Relaxed structures from a DFT study of C on Si's site next to O on N's site in Si3N4 (P63/m); on the N site with 3 Si at a mean 1.73 Å

They can include metastable forms, forms that only their symmetry keeps from distorting, and reference structures, such as a clean host or a free molecule. Many lattices were held, and may come from another functional. Learned potentials proposed many of the starting structures, and made any amorphous part.

A supercell with the defect (1 C, 95 N, 1 O and 71 Si atoms, net moment 1 μB), relaxed in HSE06:
168
Lattice="0 -13.173 0 11.4082 -6.5865 0 -3.8027 6.5865 11.6245" pbc="T T T"
N 9.214 -6.345 0.543
N 8.611 -15.364 0.716
Si 5.385 -14.671 0.738
Si 10.016 -14.344 0.718
N 5.21 -12.946 0.747
N 1.383 -11.21 0.725
N 8.975 -11.206 0.728
Si -0.213 -10.529 0.71
Si 7.402 -10.472 0.735
N -0.015 -8.811 0.69
N 4.829 -8.745 0.725
N 7.627 -8.747 0.728
Si 1.583 -8.125 0.719
Si 9.237 -8.1 0.691
Si 6.235 -7.72 0.72
N 1.406 -6.398 0.723
N 5.156 -4.623 0.731
Si 3.58 -3.908 0.724
N 1.028 -2.188 0.724
N 3.801 -2.192 0.728
Si 2.421 -1.154 0.726
Si 9.012 -5.421 2.053
N 7.608 -4.401 2.114
N 10.398 -17.573 2.164
Si 7.808 -15.855 2.171
N 6.227 -15.136 2.188
N 2.395 -13.378 2.18
N 9.994 -13.391 2.171
Si 5.188 -12.005 2.206
Si 2.217 -11.651 2.181
Si 9.812 -11.661 2.178
N 3.805 -10.968 2.192
N 6.588 -10.979 2.188
Si 4.017 -9.252 2.179
N 2.422 -8.561 2.174
N 10.037 -8.56 2.163
N 6.209 -6.789 2.18
Si 1.378 -5.44 2.175
Si 6.013 -5.066 2.172
N -0.004 -4.399 2.177
N 2.776 -4.411 2.178
Si 0.214 -2.682 2.176
N 9.016 -6.371 3.545
N 8.62 -15.357 3.626
Si 5.395 -14.685 3.647
Si 10.023 -14.334 3.627
N 1.378 -11.203 3.632
N 8.978 -11.211 3.634
Si -0.209 -10.499 3.621
Si 7.395 -10.498 3.646
N 0 -8.783 3.622
N 4.819 -8.755 3.636
N 7.609 -8.781 3.638
Si 1.591 -8.108 3.631
Si 9.199 -8.098 3.607
Si 6.229 -7.741 3.633
N 1.41 -6.382 3.633
N 5.18 -4.616 3.627
Si 3.591 -3.911 3.628
N 1.021 -2.177 3.628
N 3.805 -2.194 3.634
Si 2.424 -1.155 3.632
N 5.215 -12.957 3.666
Si 8.984 -5.436 5.029
Si 5.184 -12.02 5.142
Si 2.212 -11.653 5.087
N 3.803 -10.977 5.111
N 6.588 -10.998 5.104
Si 4.013 -9.261 5.092
N 2.427 -8.555 5.086
N -1.412 -6.796 5.082
N 6.196 -6.796 5.089
Si 1.382 -5.429 5.086
Si -1.592 -5.069 5.086
Si 6.012 -5.07 5.082
N -0.001 -4.389 5.087
N 2.786 -4.409 5.085
N 7.602 -4.393 5.059
Si 0.209 -2.67 5.081
Si 7.813 -2.675 5.083
N -1.375 -1.959 5.067
N 6.231 -1.957 5.103
N 2.398 -0.205 5.086
N -1.017 2.168 5.068
N 8.625 -15.356 6.537
N 1.376 -11.203 6.54
N 8.983 -11.204 6.541
Si -0.215 -10.503 6.528
N -0.001 -8.785 6.532
N 4.818 -8.768 6.549
N 7.606 -8.782 6.546
Si 1.59 -8.105 6.54
Si 9.196 -8.103 6.523
Si -1.382 -7.745 6.536
Si 6.221 -7.746 6.543
N 1.413 -6.375 6.543
N 9.011 -6.379 6.5
N 5.177 -4.624 6.538
Si 3.596 -3.907 6.537
N 1.016 -2.165 6.536
N 3.808 -2.192 6.54
Si 2.427 -1.152 6.54
N 5.217 -12.956 6.624
Si 7.398 -10.497 6.552
Si 5.398 -1.51 6.564
N 6.595 -10.985 8.007
Si 4.007 -9.269 8.004
N 2.424 -8.554 7.997
N -1.41 -6.793 7.988
N 6.192 -6.804 8.001
Si 1.386 -5.417 7.994
Si -1.586 -5.065 7.991
Si 6.009 -5.074 7.994
N 0.003 -4.38 7.993
N 2.787 -4.391 7.995
N 7.601 -4.4 7.982
Si 0.213 -2.663 7.991
Si 7.819 -2.683 7.991
N -1.381 -1.971 7.982
N 6.235 -1.973 8.007
N 2.408 -0.201 7.993
Si -2.427 1.145 7.967
Si 2.21 1.522 7.996
N -1.027 2.172 7.979
Si 5.21 -12.007 8.118
N 3.806 -10.987 8.055
N -0.002 -8.779 9.44
Si 1.582 -8.086 9.446
Si -1.382 -7.741 9.442
N 1.408 -6.361 9.447
N -2.42 -4.623 9.447
N 5.173 -4.619 9.445
Si 3.6 -3.885 9.446
N 1.026 -2.158 9.445
N 3.825 -2.16 9.449
Si -2.221 -1.537 9.439
N -2.398 0.19 9.425
N 1.353 1.962 9.437
Si -0.224 2.677 9.435
N -2.774 4.397 9.443
Si 7.392 -10.528 9.461
N 4.808 -8.777 9.459
N 7.591 -8.81 9.478
Si 6.213 -7.757 9.454
Si 5.435 -1.513 9.48
Si 2.433 -1.133 9.452
N 5.411 0.242 9.627
C 5.922 -12.415 10.898
N 6.557 -11.127 10.898
O 3.618 -10.835 10.896
Si 3.972 -9.237 10.9
N 2.416 -8.484 10.904
N -1.405 -6.793 10.896
N 6.184 -6.799 10.898
Si 1.392 -5.417 10.909
Si -1.579 -5.067 10.898
Si 6.009 -5.069 10.898
N 0.008 -4.382 10.903
N 2.788 -4.38 10.903
N 7.612 -4.419 10.893
Si 0.218 -2.665 10.897
Si 7.84 -2.71 10.896
N 6.246 -2.055 10.898
N -1.376 -1.976 10.891
N 2.41 -0.17 10.898
Si -2.419 1.131 10.887
Si 2.185 1.544 10.896
N -1.028 2.173 10.892
